Relaxed structures from a DFT study of the reaction Ru(C6H6)(chd)* → Ru(cyclo[CH2CHCHCHCHCH])(C6H6)* + H* on Ru(0001) precovered with 10.1 H per nm²

They can include metastable forms and reference structures, such as a clean host or a free molecule. Learned potentials proposed many of the starting structures, and made any amorphous part.

A slab (H16Ru100), relaxed in rev-vdW-DF2 with the first 50 atoms held:
116
Lattice="13.5531 0 0 -6.7765 11.7373 0 0 0 27.5" pbc="T T F"
Ru 0 1.565 6
Ru 2.711 1.565 6
Ru 5.421 1.565 6
Ru 8.132 1.565 6
Ru 10.842 1.565 6
Ru -1.355 3.912 6
Ru 1.355 3.912 6
Ru 4.066 3.912 6
Ru 6.777 3.912 6
Ru 9.487 3.912 6
Ru -2.711 6.26 6
Ru 0 6.26 6
Ru 2.711 6.26 6
Ru 5.421 6.26 6
Ru 8.132 6.26 6
Ru -4.066 8.607 6
Ru -1.355 8.607 6
Ru 1.355 8.607 6
Ru 4.066 8.607 6
Ru 6.776 8.607 6
Ru -5.421 10.955 6
Ru -2.711 10.955 6
Ru 0 10.955 6
Ru 2.711 10.955 6
Ru 5.421 10.955 6
Ru 1.355 0.782 8.138
Ru 4.066 0.782 8.138
Ru 6.777 0.782 8.138
Ru 9.487 0.782 8.138
Ru 12.198 0.782 8.138
Ru 0 3.13 8.138
Ru 2.711 3.13 8.138
Ru 5.421 3.13 8.138
Ru 8.132 3.13 8.138
Ru 10.843 3.13 8.138
Ru -1.355 5.477 8.138
Ru 1.355 5.477 8.138
Ru 4.066 5.477 8.138
Ru 6.777 5.477 8.138
Ru 9.487 5.477 8.138
Ru -2.711 7.825 8.138
Ru 0 7.825 8.138
Ru 2.711 7.825 8.138
Ru 5.421 7.825 8.138
Ru 8.132 7.825 8.138
Ru -4.066 10.172 8.138
Ru -1.355 10.172 8.138
Ru 1.355 10.172 8.138
Ru 4.066 10.172 8.138
Ru 6.777 10.172 8.138
Ru 0.003 1.563 10.27
Ru 2.715 1.561 10.261
Ru 5.414 1.564 10.258
Ru 8.132 1.567 10.266
Ru 10.844 1.564 10.268
Ru -1.355 3.91 10.264
Ru 1.359 3.91 10.26
Ru 4.072 3.91 10.264
Ru 6.778 3.915 10.262
Ru 9.486 3.915 10.272
Ru -2.707 6.259 10.264
Ru 0.003 6.264 10.256
Ru 2.708 6.257 10.269
Ru 5.418 6.259 10.255
Ru 8.136 6.258 10.251
Ru -4.066 8.607 10.273
Ru -1.359 8.61 10.258
Ru 1.353 8.606 10.267
Ru 4.068 8.606 10.268
Ru 6.783 8.604 10.262
Ru -2.703 10.95 10.252
Ru -5.415 10.952 10.263
Ru -0.002 10.957 10.264
Ru 2.712 10.954 10.268
Ru 5.422 10.954 10.268
Ru 4.072 0.751 12.34
Ru 6.756 0.784 12.34
Ru -1.341 5.491 12.341
Ru -2.702 7.83 12.326
Ru -0.038 7.827 12.341
Ru 8.146 7.804 12.345
Ru -4.027 10.175 12.344
Ru -1.355 10.162 12.321
Ru 1.373 0.771 12.362
Ru 9.468 0.792 12.393
Ru 12.204 0.779 12.392
Ru -0.002 3.149 12.366
Ru 2.697 3.119 12.39
Ru 5.452 3.093 12.367
Ru 8.114 3.118 12.366
Ru 10.86 3.144 12.391
Ru 1.316 5.471 12.365
Ru 4.084 5.49 12.388
Ru 6.789 5.492 12.359
Ru 9.495 5.517 12.366
Ru 2.693 7.835 12.396
Ru 5.443 7.811 12.362
Ru 1.323 10.169 12.363
Ru 4.063 10.175 12.392
Ru 6.799 10.159 12.393
H 10.836 0.001 13.428
H 4.086 2.313 13.407
H 9.47 2.348 13.425
H -1.351 2.369 13.433
H 1.379 2.363 13.431
H -2.699 4.741 13.42
H 2.702 4.687 13.401
H 5.439 4.695 13.404
H 8.114 4.743 13.415
H 1.311 7.044 13.415
H 4.076 7.03 13.426
H -5.388 9.375 13.413
H 2.682 9.379 13.429
H 5.446 9.375 13.418
H -6.753 11.717 13.426
H 1.301 11.734 13.423
